Relaxed structures: Fm-3m TiN(100) on Pna21 BiInO3(110)

8 cells of TiN(100) on 1 of BiInO3(110), with [010] along [1-10]; the film is strained by −1.7% and −3.1% in the plane and +1.0% along its normal. The learned potential PET-MAD placed the film on the substrate, for up to three pairs of terminations. DFT then relaxed up to 6 Å on each side of the interface, with the rest of the substrate held and the rest of the film rigid, and the same atoms of each slab alone.

The interface (20 Bi, 20 In, 48 N, 60 O and 48 Ti atoms), relaxed in r2SCAN+rVV10:
196
Lattice="8.1991 0 0 0 8.3225 0 0 0 48" pbc="T T F"
O 3.09 5.416 7.245
Bi 1.261 4.362 7.26
O 2.349 2.658 7.432
Bi 4.95 4.159 7.562
O 7.081 3.834 8.463
O 5.376 6.034 8.464
O 5.213 1.299 9.004
In 3.099 1.834 9.172
O 1.119 5.329 9.248
In 3.251 6.17 9.218
In 7.194 1.912 9.316
O 2.621 8.103 9.262
In 7.242 5.916 9.38
O 3.977 3.887 9.458
O 7.491 7.995 9.825
O 0.988 1.921 9.999
Bi 5.25 0.14 10.982
Bi 1.196 8.311 10.984
O 6.447 1.985 11.35
O 6.73 5.253 11.314
O 3.694 6.002 11.303
O 3.462 1.424 11.359
Bi 4.791 4.104 11.573
Bi 0.742 4.079 11.704
O 0.891 6.053 12.629
O 2.623 3.877 12.82
O 0.854 1.204 12.967
O 6.38 8.034 13.096
In 2.922 1.855 13.373
In 7.024 1.855 13.376
In 2.926 6.017 13.375
In 7.023 6.017 13.372
O 7.666 3.872 13.652
O 4.994 5.366 13.781
O 3.162 8.034 14.033
O 4.948 1.941 14.095
Bi 1.009 8.309 15.185
Bi 5.099 8.309 15.175
O 2.078 1.941 15.402
O 2.394 5.366 15.375
O 7.619 6.102 15.438
O 7.304 1.204 15.465
Bi 0.489 4.148 15.655
Bi 4.598 4.148 15.666
O 4.749 6.102 16.746
O 6.535 3.872 16.807
O 4.703 1.204 17.059
O 2.031 8.034 17.188
In 2.675 1.855 17.468
In 6.772 1.855 17.465
In 2.673 6.017 17.464
In 6.776 6.017 17.467
O 3.317 3.872 17.744
O 0.645 5.366 17.873
O 7.012 8.034 18.125
O 0.599 1.941 18.187
Bi 0.75 8.309 19.267
Bi 4.859 8.309 19.277
O 5.928 1.941 19.494
O 6.244 5.366 19.467
O 3.27 6.102 19.53
O 2.954 1.204 19.557
Bi 4.339 4.148 19.747
Bi 0.249 4.148 19.758
O 0.4 6.102 20.838
O 2.186 3.872 20.899
O 0.354 1.204 21.151
O 5.881 8.034 21.28
In 2.422 1.855 21.557
In 6.525 1.855 21.56
In 2.426 6.017 21.559
In 6.523 6.017 21.556
O 7.167 3.872 21.836
O 4.495 5.366 21.965
O 4.452 1.909 22.215
O 2.657 8.052 22.218
Bi 0.555 8.307 23.346
Bi 4.578 0.062 23.361
O 1.795 5.496 23.536
O 6.812 1.186 23.599
O 1.564 1.92 23.589
O 7.143 6.087 23.587
Bi 0.068 4.151 23.747
Bi 4.056 4.06 23.983
O 4.233 5.999 25.039
O 4.238 1.576 25.084
O 6.067 3.896 25.08
In 6.286 5.99 25.523
O 1.534 8.05 25.472
In 6.311 1.863 25.554
O 2.521 3.893 25.632
In 2.125 1.896 25.75
In 2.134 5.92 25.765
O 6.372 8.042 26.269
O 0.016 1.787 26.406
O 0.019 5.954 26.371
Bi 0.119 8.038 27.193
Bi 4.103 8.041 27.36
O 2.722 1.522 27.804
O 2.696 6.234 27.834
Ti 2.731 1.81 29.635
Ti 2.729 5.987 29.655
N 0.703 1.819 30.001
N 4.788 1.838 30.017
N 2.745 3.898 29.971
N 6.841 3.903 29.984
N 0.699 5.985 30.011
N 4.791 5.967 30.016
N 6.854 8.064 29.994
Ti 0.694 3.901 30.125
Ti 4.784 3.902 30.142
N 2.726 8.066 30.093
Ti 4.809 8.067 30.09
Ti 6.85 1.831 30.16
Ti 6.849 5.973 30.163
Ti 0.702 8.064 30.2
N 2.747 1.826 32.132
N 6.848 1.825 32.133
N 0.694 3.903 32.127
N 4.798 3.903 32.137
N 2.747 5.98 32.129
N 6.848 5.981 32.135
Ti 0.751 1.824 32.207
Ti 4.745 1.807 32.197
Ti 2.746 3.902 32.196
Ti 6.846 3.902 32.201
Ti 0.75 5.982 32.208
Ti 4.746 6.001 32.198
N 0.695 8.064 32.176
Ti 2.768 8.065 32.194
N 4.803 8.065 32.175
Ti 6.828 8.065 32.201
N 0.702 1.822 34.343
Ti 2.744 1.826 34.311
N 4.794 1.823 34.344
Ti 6.851 1.827 34.254
Ti 0.694 3.904 34.256
N 2.75 3.903 34.328
Ti 4.802 3.903 34.272
N 6.846 3.903 34.337
N 0.702 5.985 34.344
Ti 2.744 5.98 34.309
N 4.794 5.983 34.344
Ti 6.851 5.979 34.254
Ti 0.692 8.064 34.275
N 2.747 8.065 34.344
Ti 4.8 8.065 34.275
N 6.849 8.065 34.346
N 2.749 1.822 36.436
N 6.848 1.822 36.436
N 0.699 3.903 36.436
N 4.798 3.903 36.436
N 2.749 5.983 36.436
N 6.848 5.983 36.436
N 0.699 8.064 36.436
N 4.798 8.064 36.436
Ti 0.698 1.823 36.469
Ti 4.798 1.823 36.469
Ti 2.748 3.904 36.469
Ti 6.848 3.904 36.469
Ti 0.698 5.984 36.469
Ti 4.798 5.984 36.469
Ti 2.748 8.065 36.469
Ti 6.848 8.065 36.469
N 0.697 1.82 38.584
Ti 2.745 1.82 38.561
N 4.796 1.82 38.584
Ti 6.845 1.82 38.561
Ti 0.695 3.901 38.561
N 2.747 3.901 38.584
Ti 4.795 3.901 38.561
N 6.846 3.901 38.584
N 0.697 5.981 38.584
Ti 2.745 5.981 38.561
N 4.796 5.981 38.584
Ti 6.845 5.981 38.561
Ti 0.695 8.062 38.561
N 2.747 8.062 38.584
Ti 4.795 8.062 38.561
N 6.846 8.062 38.584
Ti 0.697 1.82 40.588
Ti 4.797 1.82 40.588
Ti 2.747 3.901 40.588
Ti 6.847 3.901 40.588
Ti 0.697 5.981 40.588
Ti 4.797 5.981 40.588
Ti 2.747 8.062 40.588
Ti 6.847 8.062 40.588
N 2.748 1.822 40.8
N 6.847 1.822 40.8
N 0.698 3.903 40.8
N 4.797 3.903 40.8
N 2.748 5.984 40.8
N 6.847 5.984 40.8
N 0.698 8.064 40.8
N 4.797 8.064 40.8

The strained slab of Fm-3m TiN(100) alone (48 N and 48 Ti atoms), relaxed in r2SCAN+rVV10:
96
Lattice="8.1991 0 0 0 8.3225 0 0 0 24" pbc="T T F"
N 0.718 1.836 6.606
N 4.817 1.836 6.606
N 2.768 3.916 6.606
N 6.867 3.916 6.606
N 0.718 5.997 6.606
N 4.817 5.997 6.606
N 2.768 8.077 6.606
N 6.867 8.077 6.606
Ti 2.768 1.836 6.786
Ti 6.867 1.836 6.786
Ti 0.718 3.916 6.786
Ti 4.817 3.916 6.786
Ti 2.768 5.997 6.786
Ti 6.867 5.997 6.786
Ti 0.718 8.078 6.786
Ti 4.817 8.078 6.786
Ti 0.718 1.836 8.847
N 2.768 1.836 8.772
Ti 4.817 1.836 8.847
N 6.867 1.836 8.773
N 0.718 3.916 8.773
Ti 2.768 3.916 8.847
N 4.817 3.916 8.773
Ti 6.867 3.916 8.847
Ti 0.718 5.997 8.847
N 2.768 5.997 8.773
Ti 4.817 5.997 8.847
N 6.867 5.997 8.773
N 0.718 8.078 8.773
Ti 2.768 8.078 8.847
N 4.817 8.078 8.773
Ti 6.867 8.078 8.847
Ti 2.768 1.836 10.897
Ti 6.867 1.836 10.896
Ti 0.718 3.916 10.897
Ti 4.817 3.916 10.897
Ti 2.768 5.997 10.896
Ti 6.867 5.997 10.896
Ti 0.718 8.078 10.896
Ti 4.817 8.078 10.897
N 0.718 1.836 10.969
N 4.817 1.836 10.969
N 2.768 3.917 10.969
N 6.867 3.917 10.969
N 0.718 5.997 10.969
N 4.817 5.997 10.969
N 2.768 8.078 10.969
N 6.867 8.078 10.969
Ti 0.718 1.836 13.086
N 2.768 1.835 13.052
Ti 4.817 1.836 13.086
N 6.868 1.835 13.052
N 0.719 3.916 13.052
Ti 2.768 3.917 13.086
N 4.818 3.916 13.052
Ti 6.867 3.917 13.086
Ti 0.718 5.998 13.086
N 2.768 5.997 13.052
Ti 4.817 5.998 13.086
N 6.868 5.997 13.052
N 0.719 8.077 13.052
Ti 2.768 8.078 13.086
N 4.818 8.077 13.052
Ti 6.867 8.078 13.086
N 0.717 1.833 15.2
Ti 2.765 1.833 15.177
N 4.816 1.833 15.2
Ti 6.864 1.833 15.177
Ti 0.715 3.914 15.177
N 2.766 3.914 15.2
Ti 4.815 3.914 15.177
N 6.866 3.914 15.2
N 0.717 5.995 15.2
Ti 2.765 5.995 15.177
N 4.816 5.995 15.2
Ti 6.864 5.995 15.177
Ti 0.715 8.075 15.177
N 2.766 8.075 15.2
Ti 4.815 8.075 15.177
N 6.866 8.075 15.2
Ti 0.717 1.833 17.204
Ti 4.816 1.833 17.204
Ti 2.767 3.914 17.204
Ti 6.866 3.914 17.204
Ti 0.717 5.995 17.204
Ti 4.816 5.995 17.204
Ti 2.767 8.075 17.204
Ti 6.866 8.075 17.204
N 2.767 1.836 17.416
N 6.867 1.836 17.416
N 0.717 3.916 17.416
N 4.817 3.916 17.416
N 2.767 5.997 17.416
N 6.867 5.997 17.416
N 0.717 8.078 17.416
N 4.817 8.078 17.416

The interface (20 Bi, 20 In, 48 N, 60 O and 48 Ti atoms), relaxed in r2SCAN+rVV10:
196
Lattice="8.1991 0 0 0 8.3225 0 0 0 48" pbc="T T F"
Bi 1.804 0.416 7.018
O 8.114 0.907 7.52
O 2.711 2.173 7.49
Bi 5.139 3.819 7.964
O 5.202 5.979 8.728
O 7.079 3.942 8.801
O 5.282 1.857 8.979
O 2.564 8.061 8.989
In 7.414 1.817 9.236
In 3.12 1.898 9.505
In 7.22 5.972 9.498
In 3.18 6.12 9.539
O 3.714 3.993 9.667
O 1.121 5.635 9.952
O 7.459 8 10.162
O 1.075 1.941 10.275
Bi 5.439 0.095 11.27
Bi 1.204 8.309 11.268
O 3.477 1.27 11.538
O 6.498 1.951 11.505
O 6.731 5.35 11.498
O 3.807 6.123 11.563
Bi 0.74 4.209 11.689
Bi 4.824 4.16 11.767
O 2.684 3.883 12.879
O 0.893 6.141 12.86
O 0.854 1.204 13.138
O 6.38 8.034 13.267
In 2.922 1.855 13.544
In 7.024 1.855 13.547
In 2.926 6.017 13.546
In 7.023 6.017 13.543
O 7.666 3.872 13.823
O 4.994 5.366 13.952
O 3.162 8.034 14.204
O 4.948 1.941 14.265
Bi 5.099 8.309 15.345
Bi 1.009 8.309 15.356
O 2.394 5.366 15.546
O 7.304 1.204 15.636
O 2.078 1.941 15.572
O 7.619 6.102 15.609
Bi 0.489 4.148 15.826
Bi 4.598 4.148 15.836
O 4.749 6.102 16.916
O 6.535 3.872 16.978
O 4.703 1.204 17.23
O 2.031 8.034 17.359
In 2.675 1.855 17.639
In 6.772 1.855 17.636
In 2.673 6.017 17.635
In 6.776 6.017 17.638
O 3.317 3.872 17.915
O 0.645 5.366 18.044
O 7.012 8.034 18.295
O 0.599 1.941 18.357
Bi 0.75 8.309 19.437
Bi 4.859 8.309 19.448
O 6.244 5.366 19.637
O 2.954 1.204 19.728
O 5.928 1.941 19.664
O 3.27 6.102 19.701
Bi 0.249 4.148 19.928
Bi 4.339 4.148 19.918
O 0.4 6.102 21.008
O 2.186 3.872 21.07
O 0.354 1.204 21.322
O 5.881 8.034 21.451
In 2.422 1.855 21.728
In 6.525 1.855 21.731
In 2.426 6.017 21.73
In 6.523 6.017 21.727
O 7.167 3.872 22.007
O 4.495 5.366 22.136
O 4.446 1.901 22.436
O 2.648 8.045 22.387
Bi 0.55 8.282 23.488
Bi 4.617 0.006 23.55
O 1.544 1.881 23.731
O 1.813 5.512 23.701
O 6.82 1.186 23.755
O 7.024 6.075 23.782
Bi 0.011 4.274 23.971
Bi 4.152 4.083 24.105
O 4.254 6.033 25.163
O 6.081 3.852 25.276
O 4.261 1.372 25.377
In 6.413 1.831 25.745
O 1.69 8.049 25.692
In 2.12 1.886 25.785
O 2.671 3.841 25.794
In 2.254 5.893 25.894
In 6.216 5.946 25.913
O 0.143 5.915 26.247
O 6.54 8.044 26.249
O 0.147 1.748 26.637
Bi 0.167 7.901 27.246
Bi 4.279 1.258 27.937
O 6.175 5.701 28.044
O 2.347 5.934 28.041
Ti 2.241 5.722 29.728
Ti 6.305 5.687 29.736
N 0.173 1.534 30.204
N 2.22 3.637 30.218
N 6.327 3.626 30.236
N 0.177 5.694 30.223
Ti 2.196 1.538 30.326
N 4.269 1.542 30.313
Ti 6.348 1.537 30.323
Ti 0.178 3.638 30.328
Ti 4.268 3.64 30.311
N 4.272 5.693 30.256
Ti 4.279 7.738 30.302
N 2.219 7.761 30.279
N 6.333 7.752 30.255
Ti 0.175 7.749 30.359
N 2.223 1.534 32.338
N 6.325 1.531 32.337
N 0.176 3.609 32.343
N 4.274 3.607 32.341
Ti 0.174 1.529 32.402
Ti 4.274 1.526 32.38
Ti 2.23 3.674 32.4
Ti 6.319 3.671 32.4
Ti 0.176 5.694 32.382
N 2.224 5.693 32.388
Ti 4.275 5.694 32.412
N 6.327 5.692 32.386
Ti 2.232 7.716 32.408
Ti 6.319 7.713 32.404
N 0.175 7.777 32.374
N 4.276 7.778 32.353
Ti 2.217 1.533 34.464
N 4.276 1.532 34.538
Ti 6.334 1.534 34.462
Ti 0.176 3.62 34.477
Ti 4.276 3.622 34.48
N 0.176 5.692 34.549
Ti 2.223 5.691 34.535
Ti 6.328 5.689 34.535
Ti 0.176 7.764 34.482
Ti 4.276 7.763 34.489
N 0.176 1.532 34.55
N 2.226 3.615 34.553
N 6.324 3.615 34.554
N 4.276 5.692 34.558
N 2.227 7.77 34.561
N 6.324 7.77 34.559
Ti 0.176 1.532 36.688
N 2.226 1.531 36.655
Ti 4.275 1.532 36.688
N 6.326 1.531 36.655
N 0.176 3.611 36.655
Ti 2.226 3.612 36.688
N 4.276 3.611 36.655
Ti 6.325 3.612 36.688
Ti 0.176 5.693 36.688
N 2.226 5.692 36.655
Ti 4.275 5.693 36.688
N 6.326 5.692 36.655
N 0.176 7.773 36.655
Ti 2.226 7.774 36.688
N 4.276 7.773 36.655
Ti 6.325 7.774 36.688
N 0.174 1.529 38.802
Ti 2.223 1.529 38.78
N 4.274 1.529 38.802
Ti 6.322 1.529 38.78
Ti 0.173 3.609 38.78
N 2.224 3.609 38.802
Ti 4.273 3.609 38.78
N 6.324 3.609 38.802
N 0.174 5.69 38.802
Ti 2.223 5.69 38.78
N 4.274 5.69 38.802
Ti 6.322 5.69 38.78
Ti 0.173 7.771 38.78
N 2.224 7.771 38.802
Ti 4.273 7.771 38.78
N 6.324 7.771 38.802
Ti 0.175 1.529 40.807
Ti 4.274 1.529 40.807
Ti 2.225 3.609 40.807
Ti 6.324 3.609 40.807
Ti 0.175 5.69 40.807
Ti 4.274 5.69 40.807
Ti 2.225 7.771 40.807
Ti 6.324 7.771 40.807
N 2.225 1.531 41.018
N 6.325 1.531 41.018
N 0.175 3.612 41.018
N 4.275 3.612 41.018
N 2.225 5.692 41.018
N 6.325 5.692 41.018
N 0.175 7.773 41.018
N 4.275 7.773 41.018
